Relaxed structures from a DFT study of Mo substituting for Al at the Σ3 (111)[1-10] symmetric tilt grain boundary in CsCl-type NiAl

They can include metastable forms and reference structures, such as a clean host or a free molecule. Learned potentials proposed many of the starting structures, and made any amorphous part.

A periodic cell (Al63MoNi64), relaxed in r2SCAN with the first 20 atoms held:
128
Lattice="8.0999 0 0 4.05 7.0148 0 0 0 27.1272" pbc="T T T"
Al 1.012 0.585 0
Al 5.062 0.585 0
Al 3.037 4.092 0
Al 7.087 4.092 0
Ni 5.062 2.923 1.181
Ni 9.112 2.923 1.181
Ni 7.087 6.43 1.181
Ni 11.137 6.43 1.181
Al 3.037 1.754 1.759
Al 7.087 1.754 1.759
Al 5.062 5.261 1.759
Al 9.112 5.261 1.759
Al 3.037 1.754 25.368
Al 7.087 1.754 25.368
Al 5.062 5.261 25.368
Al 9.112 5.261 25.368
Ni 5.062 2.923 25.946
Ni 9.112 2.923 25.946
Ni 7.087 6.43 25.946
Ni 11.137 6.43 25.946
Ni 1.013 0.585 2.587
Ni 5.063 0.585 2.58
Ni 3.038 4.092 2.58
Ni 7.088 4.092 2.58
Al 5.065 2.925 3.519
Al 9.114 2.926 3.522
Al 7.09 6.431 3.522
Al 11.139 6.431 3.522
Ni 3.043 1.757 4.285
Ni 7.089 1.757 4.286
Ni 5.066 5.261 4.286
Ni 9.116 5.263 4.288
Al 1.016 0.587 5.112
Al 5.066 0.585 5.109
Al 3.039 4.096 5.109
Al 7.093 4.096 5.109
Ni 5.067 2.926 5.962
Ni 9.117 2.926 5.975
Ni 7.092 6.433 5.975
Ni 11.141 6.433 5.975
Al 3.042 1.757 6.771
Al 7.092 1.756 6.771
Al 5.067 5.264 6.771
Al 9.117 5.264 6.782
Ni 1.017 0.588 7.583
Ni 5.066 0.589 7.579
Ni 3.043 4.094 7.579
Ni 7.09 4.094 7.58
Al 5.067 2.926 8.435
Al 9.118 2.927 8.445
Al 7.094 6.433 8.445
Al 11.141 6.433 8.445
Ni 3.039 1.755 9.248
Ni 7.098 1.755 9.248
Ni 5.069 5.27 9.248
Ni 9.118 5.265 9.289
Al 1.019 0.589 10.037
Al 5.069 0.594 10.034
Al 3.049 4.094 10.034
Al 7.09 4.094 10.034
Ni 5.071 2.928 10.955
Ni 9.122 2.941 10.974
Ni 7.108 6.429 10.974
Ni 11.136 6.429 10.974
Al 3.045 1.758 11.789
Al 7.098 1.758 11.789
Al 5.071 5.268 11.789
Al 9.122 5.267 11.813
Ni 1.022 0.59 12.371
Ni 5.072 0.627 12.387
Ni 3.079 4.08 12.387
Ni 7.065 4.08 12.387
Mo 5.072 2.929 13.564
Al 9.121 2.907 13.563
Al 7.077 6.447 13.563
Al 11.166 6.447 13.563
Ni 5.072 0.627 14.74
Ni 3.079 4.08 14.74
Ni 7.065 4.079 14.74
Ni 1.022 0.59 14.756
Al 3.045 1.758 15.338
Al 7.098 1.758 15.338
Al 5.071 5.268 15.338
Al 9.122 5.267 15.314
Ni 5.071 2.928 16.172
Ni 9.122 2.941 16.153
Ni 7.108 6.43 16.153
Ni 11.136 6.429 16.153
Al 1.019 0.589 17.09
Al 5.07 0.594 17.094
Al 3.049 4.094 17.094
Al 7.09 4.094 17.094
Ni 9.118 5.265 17.839
Ni 3.039 1.755 17.879
Ni 7.098 1.755 17.879
Ni 5.069 5.27 17.879
Al 5.067 2.926 18.692
Al 9.118 2.927 18.682
Al 7.094 6.433 18.682
Al 11.142 6.433 18.682
Ni 1.017 0.588 19.544
Ni 5.066 0.589 19.548
Ni 3.043 4.094 19.548
Ni 7.091 4.094 19.547
Al 9.117 5.264 20.346
Al 3.042 1.757 20.356
Al 7.092 1.756 20.356
Al 5.067 5.264 20.356
Ni 5.067 2.926 21.165
Ni 9.117 2.927 21.152
Ni 7.093 6.433 21.152
Ni 11.141 6.433 21.152
Al 1.016 0.587 22.015
Al 5.066 0.585 22.018
Al 3.039 4.096 22.018
Al 7.093 4.096 22.018
Ni 3.043 1.757 22.842
Ni 7.089 1.757 22.841
Ni 5.066 5.262 22.841
Ni 9.116 5.263 22.839
Al 5.065 2.925 23.608
Al 9.114 2.926 23.605
Al 7.091 6.431 23.605
Al 11.139 6.431 23.605
Ni 1.013 0.585 24.54
Ni 5.063 0.585 24.547
Ni 3.038 4.092 24.547
Ni 7.088 4.092 24.547

A periodic cell (Al63MoNi64), relaxed in r2SCAN with the first 20 atoms held:
128
Lattice="8.0999 0 0 4.05 7.0148 0 0 0 27.1272" pbc="T T T"
Al 1.012 0.585 0
Al 5.062 0.585 0
Al 3.037 4.092 0
Al 7.087 4.092 0
Ni 5.062 2.923 1.181
Ni 9.112 2.923 1.181
Ni 7.087 6.43 1.181
Ni 11.137 6.43 1.181
Al 3.037 1.754 1.759
Al 7.087 1.754 1.759
Al 5.062 5.261 1.759
Al 9.112 5.261 1.759
Al 3.037 1.754 25.368
Al 7.087 1.754 25.368
Al 5.062 5.261 25.368
Al 9.112 5.261 25.368
Ni 5.062 2.923 25.946
Ni 9.112 2.923 25.946
Ni 7.087 6.43 25.946
Ni 11.137 6.43 25.946
Ni 1.013 0.585 2.579
Ni 5.062 0.584 2.582
Ni 3.037 4.093 2.582
Ni 7.088 4.093 2.581
Al 5.066 2.925 3.522
Al 9.115 2.923 3.52
Al 7.089 6.433 3.52
Al 11.142 6.433 3.52
Ni 3.04 1.755 4.284
Ni 7.093 1.755 4.285
Ni 5.066 5.266 4.285
Ni 9.117 5.264 4.274
Al 1.016 0.587 5.108
Al 5.066 0.585 5.11
Al 3.039 4.096 5.11
Al 7.094 4.096 5.11
Ni 5.067 2.926 5.968
Ni 9.117 2.929 5.965
Ni 7.095 6.432 5.965
Ni 11.14 6.432 5.963
Al 3.043 1.757 6.769
Al 7.091 1.757 6.769
Al 5.067 5.263 6.769
Al 9.117 5.264 6.776
Ni 1.016 0.587 7.587
Ni 5.067 0.588 7.582
Ni 3.042 4.094 7.582
Ni 7.092 4.095 7.582
Al 5.067 2.926 8.443
Al 9.117 2.94 8.445
Al 7.104 6.427 8.445
Al 11.13 6.426 8.444
Ni 3.042 1.757 9.256
Ni 7.094 1.757 9.254
Ni 5.068 5.266 9.254
Ni 9.118 5.264 9.258
Al 5.069 0.59 10.044
Al 3.045 4.096 10.044
Al 7.092 4.095 10.045
Mo 1.019 0.589 10.089
Ni 5.07 2.928 10.982
Ni 9.12 2.935 11.014
Ni 7.102 6.432 11.014
Ni 11.138 6.431 11.013
Al 3.065 1.77 11.812
Al 7.076 1.77 11.812
Al 5.071 5.244 11.811
Al 9.12 5.266 11.821
Ni 1.02 0.589 12.426
Ni 5.07 0.586 12.398
Ni 3.042 4.099 12.398
Ni 7.099 4.099 12.399
Al 5.07 2.928 13.567
Al 9.121 2.928 13.593
Al 7.095 6.436 13.593
Al 11.146 6.435 13.593
Ni 1.023 0.591 14.792
Ni 5.073 0.595 14.755
Ni 3.051 4.097 14.755
Ni 7.095 4.097 14.754
Al 3.046 1.759 15.332
Al 7.098 1.759 15.332
Al 5.072 5.269 15.332
Al 9.123 5.267 15.337
Ni 5.072 2.929 16.161
Ni 9.122 2.932 16.167
Ni 7.099 6.435 16.167
Ni 11.145 6.435 16.166
Al 1.02 0.589 17.117
Al 5.07 0.589 17.098
Al 3.045 4.097 17.098
Al 7.095 4.097 17.099
Ni 3.047 1.76 17.867
Ni 7.09 1.76 17.866
Ni 5.069 5.261 17.866
Ni 9.119 5.265 17.858
Al 5.068 2.927 18.689
Al 9.118 2.928 18.691
Al 7.095 6.433 18.691
Al 11.142 6.433 18.69
Ni 1.017 0.588 19.549
Ni 5.067 0.588 19.548
Ni 3.042 4.095 19.548
Ni 7.091 4.095 19.549
Al 3.042 1.757 20.355
Al 7.093 1.757 20.355
Al 5.067 5.265 20.355
Al 9.117 5.264 20.353
Ni 5.068 2.926 21.157
Ni 9.117 2.927 21.158
Ni 7.093 6.433 21.158
Ni 11.141 6.433 21.158
Al 1.016 0.587 22.02
Al 5.066 0.588 22.019
Al 3.042 4.094 22.019
Al 7.091 4.095 22.019
Ni 3.041 1.756 22.842
Ni 7.091 1.756 22.842
Ni 5.066 5.263 22.842
Ni 9.116 5.264 22.841
Al 5.065 2.925 23.606
Al 9.115 2.924 23.607
Al 7.09 6.432 23.607
Al 11.14 6.432 23.607
Ni 1.013 0.585 24.548
Ni 5.063 0.585 24.547
Ni 3.037 4.093 24.547
Ni 7.088 4.093 24.547

A periodic cell (Al63MoNi64), relaxed in r2SCAN with the first 20 atoms held:
128
Lattice="8.0999 0 0 4.05 7.0148 0 0 0 27.1272" pbc="T T T"
Al 1.012 0.585 0
Al 5.062 0.585 0
Al 3.037 4.092 0
Al 7.087 4.092 0
Ni 5.062 2.923 1.181
Ni 9.112 2.923 1.181
Ni 7.087 6.43 1.181
Ni 11.137 6.43 1.181
Al 3.037 1.754 1.759
Al 7.087 1.754 1.759
Al 5.062 5.261 1.759
Al 9.112 5.261 1.759
Al 3.037 1.754 25.368
Al 7.087 1.754 25.368
Al 5.062 5.261 25.368
Al 9.112 5.261 25.368
Ni 5.062 2.923 25.946
Ni 9.112 2.923 25.946
Ni 7.087 6.43 25.946
Ni 11.137 6.43 25.946
Ni 1.014 0.586 2.584
Ni 5.062 0.585 2.584
Ni 3.038 4.092 2.585
Ni 7.088 4.092 2.585
Al 5.064 2.924 3.525
Al 9.116 2.924 3.525
Al 7.09 6.433 3.525
Al 11.14 6.432 3.525
Ni 3.042 1.756 4.298
Ni 7.091 1.755 4.279
Ni 5.065 5.264 4.279
Ni 9.117 5.264 4.28
Al 1.017 0.587 5.116
Al 5.067 0.587 5.116
Al 3.042 4.095 5.116
Al 7.092 4.095 5.112
Ni 5.061 2.922 5.978
Ni 9.124 2.922 5.979
Ni 7.093 6.441 5.978
Ni 11.143 6.434 5.976
Al 3.042 1.756 6.802
Al 7.093 1.757 6.767
Al 5.067 5.264 6.767
Al 9.117 5.264 6.767
Ni 1.014 0.586 7.593
Ni 5.071 0.586 7.593
Ni 3.043 4.099 7.593
Ni 7.092 4.095 7.582
Al 5.064 2.924 8.453
Al 9.122 2.924 8.453
Al 7.093 6.439 8.453
Al 11.143 6.433 8.45
Ni 7.094 1.746 9.235
Ni 5.059 5.271 9.235
Ni 9.128 5.27 9.236
Ni 3.045 1.758 9.343
Al 1.027 0.593 10.048
Al 5.062 0.592 10.048
Al 3.044 4.088 10.048
Al 7.094 4.096 10.018
Ni 5.082 2.934 10.993
Ni 9.109 2.935 10.993
Ni 7.096 6.422 10.993
Ni 11.146 6.435 10.983
Al 7.096 1.756 11.766
Al 5.069 5.268 11.766
Al 9.123 5.267 11.765
Mo 3.046 1.759 11.957
Ni 1.008 0.582 12.395
Ni 5.085 0.582 12.396
Ni 3.046 4.113 12.396
Ni 7.096 4.097 12.361
Al 5.121 2.957 13.587
Al 9.072 2.957 13.586
Al 7.096 6.378 13.586
Al 11.148 6.436 13.575
Ni 1.034 0.597 14.739
Ni 5.062 0.597 14.739
Ni 3.048 4.085 14.739
Ni 7.098 4.098 14.743
Al 3.048 1.759 15.277
Al 7.097 1.754 15.344
Al 5.068 5.269 15.344
Al 9.126 5.269 15.344
Ni 11.147 6.436 16.128
Ni 5.07 2.927 16.154
Ni 9.125 2.927 16.153
Ni 7.097 6.439 16.153
Al 1.015 0.586 17.083
Al 5.075 0.586 17.084
Al 3.045 4.102 17.084
Al 7.095 4.096 17.09
Ni 3.044 1.758 17.836
Ni 7.094 1.764 17.87
Ni 5.075 5.262 17.87
Ni 9.114 5.262 17.87
Al 5.064 2.924 18.679
Al 9.123 2.924 18.678
Al 7.093 6.439 18.678
Al 11.144 6.434 18.671
Ni 1.014 0.586 19.539
Ni 5.07 0.586 19.539
Ni 3.042 4.098 19.538
Ni 7.092 4.095 19.541
Al 3.042 1.757 20.34
Al 7.093 1.756 20.351
Al 5.067 5.264 20.351
Al 9.118 5.264 20.35
Ni 5.066 2.925 21.149
Ni 9.118 2.926 21.149
Ni 7.093 6.434 21.149
Ni 11.142 6.433 21.153
Al 1.018 0.588 22.013
Al 5.065 0.588 22.013
Al 3.041 4.093 22.013
Al 7.091 4.094 22.015
Ni 3.041 1.756 22.841
Ni 7.091 1.755 22.837
Ni 5.065 5.263 22.837
Ni 9.117 5.264 22.836
Al 5.066 2.925 23.603
Al 9.114 2.925 23.603
Al 7.09 6.431 23.603
Al 11.14 6.432 23.604
Ni 1.013 0.585 24.544
Ni 5.063 0.585 24.543
Ni 3.038 4.092 24.543
Ni 7.088 4.092 24.544

A slab (Al63MoNi64), relaxed in r2SCAN with the first 20 atoms held:
128
Lattice="8.0999 0 0 4.05 7.0148 0 0 0 38.69" pbc="T T F"
Al 3.035 1.76 18.097
Al 7.085 1.76 18.097
Al 5.06 5.267 18.097
Al 9.11 5.267 18.097
Ni 5.06 2.929 18.69
Ni 9.11 2.929 18.69
Ni 7.085 6.436 18.69
Ni 11.135 6.436 18.69
Al 1.01 0.59 19.867
Al 5.06 0.59 19.867
Al 3.035 4.098 19.867
Al 7.085 4.098 19.867
Ni 5.06 2.929 21.057
Ni 9.11 2.929 21.057
Ni 7.085 6.436 21.057
Ni 11.135 6.436 21.057
Al 3.035 1.76 21.625
Al 7.085 1.76 21.625
Al 5.06 5.267 21.625
Al 9.11 5.267 21.625
Al 5.13 2.968 6.546
Al 9.041 2.968 6.546
Al 7.085 6.354 6.545
Al 11.136 6.434 6.517
Ni 0.989 0.577 7.324
Ni 5.082 0.577 7.324
Ni 3.035 4.121 7.326
Ni 7.086 4.097 7.414
Mo 3.036 1.759 7.835
Al 7.085 1.748 8.094
Al 5.052 5.271 8.094
Al 9.119 5.271 8.094
Ni 11.136 6.435 8.927
Ni 5.084 2.939 8.975
Ni 9.087 2.939 8.975
Ni 7.085 6.407 8.973
Al 1.015 0.591 9.757
Al 5.056 0.591 9.757
Al 3.036 4.092 9.757
Al 7.085 4.097 9.827
Ni 3.036 1.759 10.466
Ni 7.085 1.745 10.635
Ni 5.05 5.272 10.635
Ni 9.121 5.272 10.635
Al 5.051 2.922 11.424
Al 9.12 2.922 11.424
Al 7.085 6.447 11.424
Al 11.136 6.435 11.413
Ni 1.002 0.585 12.256
Ni 5.069 0.585 12.256
Ni 3.035 4.108 12.257
Ni 7.086 4.098 12.291
Al 3.035 1.76 13.05
Al 7.085 1.757 13.1
Al 5.059 5.268 13.099
Al 9.112 5.268 13.099
Ni 5.054 2.924 13.882
Ni 9.117 2.924 13.881
Ni 7.085 6.442 13.882
Ni 11.135 6.435 13.894
Al 1.012 0.591 14.744
Al 5.058 0.591 14.744
Al 3.035 4.094 14.744
Al 7.085 4.097 14.755
Ni 3.035 1.758 15.56
Ni 7.085 1.755 15.58
Ni 5.056 5.268 15.58
Ni 9.114 5.268 15.58
Al 5.058 2.927 16.34
Al 9.112 2.927 16.34
Al 7.085 6.437 16.34
Al 11.135 6.435 16.341
Ni 1.01 0.59 17.278
Ni 5.06 0.59 17.279
Ni 3.035 4.097 17.278
Ni 7.085 4.098 17.279
Ni 1.01 0.59 22.461
Ni 5.06 0.59 22.461
Ni 3.035 4.098 22.461
Ni 7.085 4.097 22.462
Al 5.06 2.926 23.397
Al 9.11 2.926 23.397
Al 7.085 6.434 23.397
Al 11.135 6.434 23.397
Ni 3.035 1.756 24.157
Ni 7.085 1.756 24.157
Ni 5.06 5.264 24.157
Ni 9.11 5.264 24.157
Al 1.01 0.587 24.991
Al 5.06 0.587 24.991
Al 3.035 4.094 24.991
Al 7.085 4.094 24.99
Ni 5.06 2.925 25.845
Ni 9.11 2.925 25.845
Ni 7.085 6.433 25.845
Ni 11.135 6.433 25.846
Al 3.035 1.755 26.653
Al 7.085 1.755 26.653
Al 5.06 5.262 26.653
Al 9.11 5.263 26.653
Ni 1.01 0.586 27.467
Ni 5.06 0.586 27.467
Ni 3.035 4.093 27.467
Ni 7.085 4.093 27.467
Al 5.059 2.925 28.33
Al 9.11 2.925 28.331
Al 7.085 6.432 28.331
Al 11.135 6.432 28.331
Ni 3.035 1.754 29.136
Ni 7.084 1.755 29.136
Ni 5.06 5.262 29.136
Ni 9.109 5.262 29.136
Al 1.01 0.586 29.916
Al 5.06 0.586 29.916
Al 3.034 4.093 29.916
Al 7.084 4.093 29.916
Ni 5.06 2.923 30.857
Ni 9.109 2.923 30.857
Ni 7.085 6.431 30.857
Ni 11.135 6.431 30.857
Al 3.035 1.754 31.672
Al 7.084 1.754 31.672
Al 5.06 5.261 31.672
Al 9.11 5.261 31.672
Ni 1.009 0.585 32.183
Ni 5.059 0.585 32.183
Ni 3.035 4.093 32.182
Ni 7.085 4.092 32.182

A slab (Al63MoNi64), relaxed in r2SCAN with the first 20 atoms held:
128
Lattice="8.0999 0 0 4.05 7.0148 0 0 0 38.69" pbc="T T F"
Al 3.035 1.76 18.097
Al 7.085 1.76 18.097
Al 5.06 5.267 18.097
Al 9.11 5.267 18.097
Ni 5.06 2.929 18.69
Ni 9.11 2.929 18.69
Ni 7.085 6.436 18.69
Ni 11.135 6.436 18.69
Al 1.01 0.59 19.867
Al 5.06 0.59 19.867
Al 3.035 4.098 19.867
Al 7.085 4.098 19.867
Ni 5.06 2.929 21.057
Ni 9.11 2.929 21.057
Ni 7.085 6.436 21.057
Ni 11.135 6.436 21.057
Al 3.035 1.76 21.625
Al 7.085 1.76 21.625
Al 5.06 5.267 21.625
Al 9.11 5.267 21.625
Al 5.061 2.924 6.522
Al 9.11 2.924 6.522
Al 7.085 6.431 6.522
Al 11.136 6.431 6.522
Ni 1.01 0.582 7.365
Ni 5.06 0.582 7.365
Ni 3.035 4.09 7.365
Ni 7.085 4.09 7.365
Al 3.035 1.752 8.039
Al 7.085 1.752 8.039
Al 5.06 5.259 8.039
Al 9.11 5.259 8.039
Ni 5.06 2.921 8.955
Ni 9.11 2.921 8.955
Ni 7.085 6.428 8.955
Ni 11.135 6.428 8.955
Al 1.01 0.584 9.78
Al 5.06 0.584 9.78
Al 3.035 4.091 9.78
Al 7.085 4.091 9.78
Ni 3.035 1.754 10.59
Ni 7.085 1.754 10.59
Ni 5.06 5.261 10.59
Ni 9.11 5.261 10.59
Al 5.06 2.923 11.421
Al 9.11 2.923 11.421
Al 7.085 6.43 11.421
Al 11.135 6.431 11.421
Ni 1.01 0.588 12.269
Ni 5.06 0.588 12.269
Ni 3.035 4.095 12.269
Ni 7.085 4.095 12.269
Al 3.035 1.756 13.082
Al 7.085 1.756 13.082
Al 5.06 5.263 13.082
Al 9.11 5.263 13.082
Ni 5.06 2.924 13.885
Ni 9.11 2.924 13.885
Ni 7.085 6.432 13.885
Ni 11.135 6.432 13.885
Al 1.01 0.587 14.749
Al 5.06 0.588 14.749
Al 3.035 4.095 14.749
Al 7.085 4.095 14.749
Ni 3.035 1.757 15.567
Ni 7.085 1.757 15.567
Ni 5.06 5.264 15.567
Ni 9.11 5.264 15.569
Al 5.06 2.926 16.341
Al 9.11 2.926 16.341
Al 7.085 6.434 16.341
Al 11.135 6.434 16.341
Ni 1.01 0.59 17.282
Ni 5.06 0.59 17.281
Ni 3.035 4.098 17.281
Ni 7.085 4.098 17.281
Ni 1.01 0.589 22.459
Ni 5.06 0.588 22.459
Ni 3.033 4.098 22.459
Ni 7.087 4.098 22.459
Al 5.06 2.925 23.398
Al 9.11 2.923 23.398
Al 7.083 6.434 23.398
Al 11.138 6.434 23.398
Ni 9.111 5.263 24.146
Ni 3.032 1.753 24.157
Ni 7.09 1.753 24.157
Ni 5.061 5.267 24.157
Al 1.011 0.587 25.002
Al 5.061 0.586 24.986
Al 3.035 4.094 24.986
Al 7.087 4.094 24.986
Ni 5.061 2.924 25.843
Ni 9.111 2.929 25.849
Ni 7.09 6.429 25.849
Ni 11.132 6.429 25.849
Al 3.035 1.754 26.649
Al 7.088 1.754 26.649
Al 5.061 5.264 26.65
Al 9.111 5.261 26.654
Ni 1.012 0.586 27.512
Ni 5.061 0.58 27.456
Ni 3.033 4.094 27.456
Ni 7.09 4.094 27.456
Al 5.062 2.924 28.323
Al 9.112 2.928 28.342
Al 7.09 6.428 28.343
Al 11.133 6.428 28.343
Ni 3.037 1.753 29.131
Ni 7.086 1.752 29.131
Ni 5.062 5.26 29.134
Ni 9.112 5.261 29.123
Al 5.062 0.579 29.913
Al 3.033 4.093 29.913
Al 7.091 4.093 29.912
Mo 1.012 0.584 30.067
Ni 5.063 2.921 30.85
Ni 9.113 2.945 30.903
Ni 7.107 6.418 30.905
Ni 11.118 6.418 30.905
Al 3.06 1.766 31.672
Al 7.065 1.766 31.671
Al 5.063 5.234 31.673
Al 9.113 5.259 31.704
Ni 5.063 0.591 32.192
Ni 3.045 4.087 32.191
Ni 7.081 4.087 32.191
Ni 1.013 0.585 32.308

A slab (Al63MoNi64), relaxed in r2SCAN with the first 20 atoms held:
128
Lattice="8.0999 0 0 4.05 7.0148 0 0 0 38.69" pbc="T T F"
Al 3.035 1.76 18.097
Al 7.085 1.76 18.097
Al 5.06 5.267 18.097
Al 9.11 5.267 18.097
Ni 5.06 2.929 18.69
Ni 9.11 2.929 18.69
Ni 7.085 6.436 18.69
Ni 11.135 6.436 18.69
Al 1.01 0.59 19.867
Al 5.06 0.59 19.867
Al 3.035 4.098 19.867
Al 7.085 4.098 19.867
Ni 5.06 2.929 21.057
Ni 9.11 2.929 21.057
Ni 7.085 6.436 21.057
Ni 11.135 6.436 21.057
Al 3.035 1.76 21.625
Al 7.085 1.76 21.625
Al 5.06 5.267 21.625
Al 9.11 5.267 21.625
Al 5.06 2.924 6.52
Al 9.11 2.924 6.52
Al 7.085 6.431 6.52
Al 11.135 6.432 6.52
Ni 1.01 0.583 7.364
Ni 5.06 0.583 7.364
Ni 3.035 4.09 7.364
Ni 7.085 4.09 7.364
Al 3.035 1.752 8.038
Al 7.085 1.752 8.039
Al 5.06 5.26 8.039
Al 9.11 5.26 8.039
Ni 5.06 2.921 8.954
Ni 9.11 2.921 8.954
Ni 7.085 6.428 8.954
Ni 11.135 6.428 8.954
Al 1.01 0.584 9.78
Al 5.06 0.584 9.78
Al 3.035 4.092 9.78
Al 7.085 4.092 9.78
Ni 3.035 1.754 10.589
Ni 7.085 1.754 10.59
Ni 5.06 5.262 10.59
Ni 9.11 5.262 10.59
Al 5.06 2.923 11.421
Al 9.11 2.923 11.421
Al 7.085 6.431 11.421
Al 11.135 6.431 11.421
Ni 1.01 0.588 12.269
Ni 5.06 0.588 12.269
Ni 3.035 4.096 12.269
Ni 7.085 4.096 12.268
Al 3.035 1.756 13.082
Al 7.085 1.756 13.082
Al 5.06 5.264 13.082
Al 9.11 5.264 13.082
Ni 5.06 2.924 13.885
Ni 9.11 2.925 13.885
Ni 7.085 6.432 13.885
Ni 11.135 6.432 13.885
Al 1.01 0.588 14.749
Al 5.06 0.588 14.749
Al 3.035 4.095 14.749
Al 7.085 4.095 14.749
Ni 3.035 1.757 15.568
Ni 7.085 1.757 15.567
Ni 5.06 5.264 15.567
Ni 9.11 5.264 15.567
Al 5.06 2.927 16.341
Al 9.11 2.927 16.341
Al 7.085 6.434 16.341
Al 11.135 6.434 16.341
Ni 1.01 0.59 17.281
Ni 5.06 0.59 17.281
Ni 3.035 4.098 17.28
Ni 7.085 4.098 17.281
Ni 1.012 0.591 22.46
Ni 5.059 0.591 22.46
Ni 3.035 4.096 22.461
Ni 7.085 4.097 22.462
Al 5.061 2.928 23.399
Al 9.109 2.928 23.399
Al 7.085 6.433 23.399
Al 11.135 6.435 23.397
Ni 3.035 1.757 24.147
Ni 7.085 1.76 24.155
Ni 5.062 5.264 24.155
Ni 9.108 5.264 24.155
Al 1.011 0.59 24.987
Al 5.059 0.59 24.987
Al 3.035 4.096 24.988
Al 7.085 4.097 24.994
Ni 11.135 6.436 25.841
Ni 5.058 2.927 25.851
Ni 9.112 2.927 25.851
Ni 7.085 6.439 25.851
Al 7.085 1.758 26.646
Al 5.058 5.268 26.646
Al 9.112 5.268 26.646
Al 3.035 1.76 26.654
Ni 1.013 0.593 27.464
Ni 5.056 0.592 27.464
Ni 3.035 4.093 27.464
Ni 7.085 4.098 27.483
Al 5.056 2.926 28.338
Al 9.114 2.926 28.338
Al 7.085 6.441 28.337
Al 11.135 6.436 28.319
Ni 7.085 1.76 29.113
Ni 5.06 5.266 29.114
Ni 9.11 5.266 29.114
Ni 3.035 1.758 29.185
Al 1.001 0.587 29.915
Al 5.069 0.587 29.915
Al 3.035 4.108 29.916
Al 7.085 4.099 29.911
Ni 11.135 6.437 30.813
Ni 5.072 2.937 30.912
Ni 9.098 2.937 30.912
Ni 7.085 6.425 30.908
Mo 3.035 1.762 31.697
Al 7.085 1.757 31.659
Al 5.057 5.271 31.659
Al 9.113 5.271 31.659
Ni 1.015 0.596 32.208
Ni 5.055 0.596 32.208
Ni 3.035 4.094 32.209
Ni 7.085 4.099 32.187

A slab (Al63MoNi64), relaxed in r2SCAN with the first 20 atoms held:
128
Lattice="8.0999 0 0 4.05 7.0148 0 0 0 38.69" pbc="T T F"
Al 3.035 1.76 18.097
Al 7.085 1.76 18.097
Al 5.06 5.267 18.097
Al 9.11 5.267 18.097
Ni 5.06 2.929 18.69
Ni 9.11 2.929 18.69
Ni 7.085 6.436 18.69
Ni 11.135 6.436 18.69
Al 1.01 0.59 19.867
Al 5.06 0.59 19.867
Al 3.035 4.098 19.867
Al 7.085 4.098 19.867
Ni 5.06 2.929 21.057
Ni 9.11 2.929 21.057
Ni 7.085 6.436 21.057
Ni 11.135 6.436 21.057
Al 3.035 1.76 21.625
Al 7.085 1.76 21.625
Al 5.06 5.267 21.625
Al 9.11 5.267 21.625
Mo 5.058 2.926 6.446
Al 9.108 2.939 6.549
Al 7.094 6.426 6.55
Al 11.122 6.427 6.55
Ni 5.058 0.641 7.301
Ni 3.08 4.068 7.301
Ni 7.036 4.068 7.301
Ni 1.008 0.589 7.366
Al 3.023 1.75 8.048
Al 7.094 1.751 8.048
Al 5.058 5.277 8.048
Al 9.108 5.264 8.047
Ni 5.058 2.925 8.877
Ni 9.108 2.932 8.981
Ni 7.09 6.428 8.983
Ni 11.127 6.428 8.983
Al 1.008 0.588 9.779
Al 5.058 0.592 9.773
Al 3.037 4.092 9.773
Al 7.08 4.092 9.773
Ni 3.028 1.754 10.604
Ni 7.089 1.754 10.604
Ni 5.059 5.271 10.604
Ni 9.108 5.265 10.588
Al 5.059 2.927 11.405
Al 9.109 2.927 11.429
Al 7.084 6.434 11.43
Al 11.133 6.434 11.43
Ni 1.009 0.589 12.27
Ni 5.059 0.596 12.263
Ni 3.04 4.093 12.262
Ni 7.078 4.093 12.262
Al 3.036 1.759 13.088
Al 7.082 1.759 13.088
Al 5.059 5.263 13.087
Al 9.109 5.265 13.083
Ni 5.059 2.926 13.888
Ni 9.109 2.925 13.884
Ni 7.083 6.435 13.885
Ni 11.135 6.435 13.885
Al 1.009 0.589 14.749
Al 5.059 0.587 14.746
Al 3.032 4.097 14.746
Al 7.086 4.097 14.746
Ni 3.036 1.759 15.572
Ni 7.082 1.759 15.572
Ni 5.059 5.263 15.572
Ni 9.109 5.265 15.573
Al 5.06 2.927 16.341
Al 9.11 2.928 16.341
Al 7.085 6.434 16.341
Al 11.134 6.434 16.341
Ni 1.01 0.59 17.277
Ni 5.06 0.591 17.28
Ni 3.035 4.097 17.279
Ni 7.085 4.097 17.279
Ni 1.01 0.59 22.462
Ni 5.06 0.59 22.461
Ni 3.035 4.097 22.461
Ni 7.085 4.097 22.461
Al 5.06 2.926 23.397
Al 9.11 2.926 23.397
Al 7.085 6.434 23.397
Al 11.135 6.434 23.397
Ni 3.035 1.756 24.157
Ni 7.085 1.756 24.157
Ni 5.06 5.264 24.157
Ni 9.11 5.264 24.157
Al 1.01 0.587 24.991
Al 5.06 0.587 24.991
Al 3.035 4.094 24.991
Al 7.085 4.094 24.991
Ni 5.06 2.925 25.845
Ni 9.11 2.925 25.845
Ni 7.085 6.433 25.845
Ni 11.135 6.433 25.845
Al 3.035 1.755 26.653
Al 7.085 1.755 26.653
Al 5.06 5.262 26.653
Al 9.11 5.262 26.653
Ni 1.01 0.585 27.467
Ni 5.06 0.585 27.467
Ni 3.035 4.093 27.467
Ni 7.085 4.093 27.467
Al 5.06 2.924 28.33
Al 9.11 2.924 28.331
Al 7.085 6.432 28.331
Al 11.135 6.432 28.331
Ni 3.035 1.754 29.136
Ni 7.085 1.754 29.136
Ni 5.06 5.262 29.136
Ni 9.11 5.262 29.136
Al 1.01 0.586 29.916
Al 5.06 0.586 29.916
Al 3.035 4.093 29.916
Al 7.085 4.093 29.916
Ni 5.06 2.923 30.858
Ni 9.11 2.923 30.857
Ni 7.085 6.43 30.857
Ni 11.135 6.43 30.857
Al 3.035 1.754 31.673
Al 7.085 1.754 31.673
Al 5.06 5.261 31.673
Al 9.11 5.261 31.673
Ni 1.01 0.585 32.183
Ni 5.06 0.585 32.183
Ni 3.035 4.092 32.183
Ni 7.085 4.092 32.183
